Relaxed structures: Fm-3m Pt(111) on Cmcm CaAg(010)

6 cells of Pt(111) on 2 of CaAg(010), with [1-21] along [001]; the film is strained by −2.6% and −4.7% in the plane and +4.9% along its normal. The learned potential PET-MAD placed the film on the substrate, for up to three pairs of terminations. DFT then relaxed up to 6 Å on each side of the interface, with the rest of the substrate held and the rest of the film rigid, and the same atoms of each slab alone.

The interface (Ag12Ca12Pt36), relaxed in r2SCAN+rVV10:
60
Lattice="0 4.6953 0 -7.9589 0 0 0 0 43.2" pbc="T T F"
Ca -7.957 1.175 7.304
Ca -3.978 1.175 7.304
Ag -5.971 3.523 8.078
Ag -1.992 3.523 8.078
Ag -5.969 1.174 9.697
Ag -1.99 1.174 9.697
Ca -3.983 3.521 10.46
Ca -0.003 3.521 10.46
Ca -5.969 1.174 12.867
Ca -1.99 1.174 12.867
Ag -3.979 3.522 13.643
Ag 0 3.522 13.643
Ag -3.979 1.174 15.291
Ag 0 1.174 15.291
Ca -5.969 3.522 16.067
Ca -1.99 3.522 16.067
Ca -7.941 1.179 18.517
Ca -3.962 1.163 18.523
Ag -5.945 3.52 19.191
Ag -1.972 3.516 19.191
Ag -5.943 1.158 21.18
Ag -1.966 1.172 21.179
Ca -7.934 3.517 21.465
Ca -3.955 3.503 21.478
Pt -5.247 0.004 23.712
Pt -6.539 2.347 23.699
Pt -1.267 2.337 23.713
Pt -2.559 4.69 23.698
Pt -7.879 0.025 23.92
Pt -3.9 2.305 23.937
Pt -7.879 1.668 26.234
Pt -6.546 3.999 26.236
Pt -3.899 4 26.208
Pt -1.254 3.999 26.234
Pt -5.234 1.649 26.265
Pt -2.566 1.648 26.269
Pt -6.551 1.627 28.649
Pt -7.875 3.975 28.65
Pt -5.222 3.973 28.637
Pt -2.57 3.973 28.636
Pt -3.896 1.623 28.665
Pt -1.241 1.626 28.651
Pt -7.873 1.605 31.036
Pt -5.22 1.605 31.036
Pt -2.567 1.605 31.036
Pt -6.547 3.953 31.036
Pt -3.894 3.953 31.036
Pt -1.241 3.953 31.036
Pt -6.561 1.268 33.427
Pt -3.908 1.268 33.427
Pt -1.255 1.268 33.427
Pt -7.888 3.616 33.427
Pt -5.235 3.616 33.427
Pt -2.582 3.616 33.427
Pt -7.912 0.821 35.864
Pt -5.259 0.821 35.864
Pt -2.606 0.821 35.864
Pt -6.585 3.169 35.864
Pt -3.932 3.169 35.864
Pt -1.279 3.169 35.864

The strained slab of Fm-3m Pt(111) alone (Pt36), relaxed in r2SCAN+rVV10:
36
Lattice="0 4.6953 0 -7.9589 0 0 0 0 25.6" pbc="T T F"
Pt -6.551 1.996 6.824
Pt -3.898 1.996 6.824
Pt -1.245 1.996 6.824
Pt -7.877 4.344 6.823
Pt -5.224 4.344 6.823
Pt -2.571 4.344 6.823
Pt -7.871 1.649 9.237
Pt -5.218 1.649 9.237
Pt -2.565 1.649 9.237
Pt -6.545 3.997 9.237
Pt -3.892 3.997 9.237
Pt -1.239 3.997 9.237
Pt -6.54 1.584 11.615
Pt -3.888 1.584 11.615
Pt -1.235 1.584 11.615
Pt -7.867 3.931 11.615
Pt -5.214 3.931 11.615
Pt -2.561 3.932 11.615
Pt -7.867 1.512 14.005
Pt -5.213 1.512 14.005
Pt -2.561 1.512 14.005
Pt -6.54 3.86 14.005
Pt -3.887 3.86 14.005
Pt -1.234 3.86 14.005
Pt -6.554 1.176 16.397
Pt -3.901 1.176 16.397
Pt -1.248 1.176 16.397
Pt -7.881 3.523 16.397
Pt -5.228 3.523 16.397
Pt -2.575 3.523 16.397
Pt -7.905 0.728 18.833
Pt -5.252 0.728 18.833
Pt -2.599 0.728 18.833
Pt -6.578 3.076 18.833
Pt -3.925 3.076 18.833
Pt -1.272 3.076 18.833
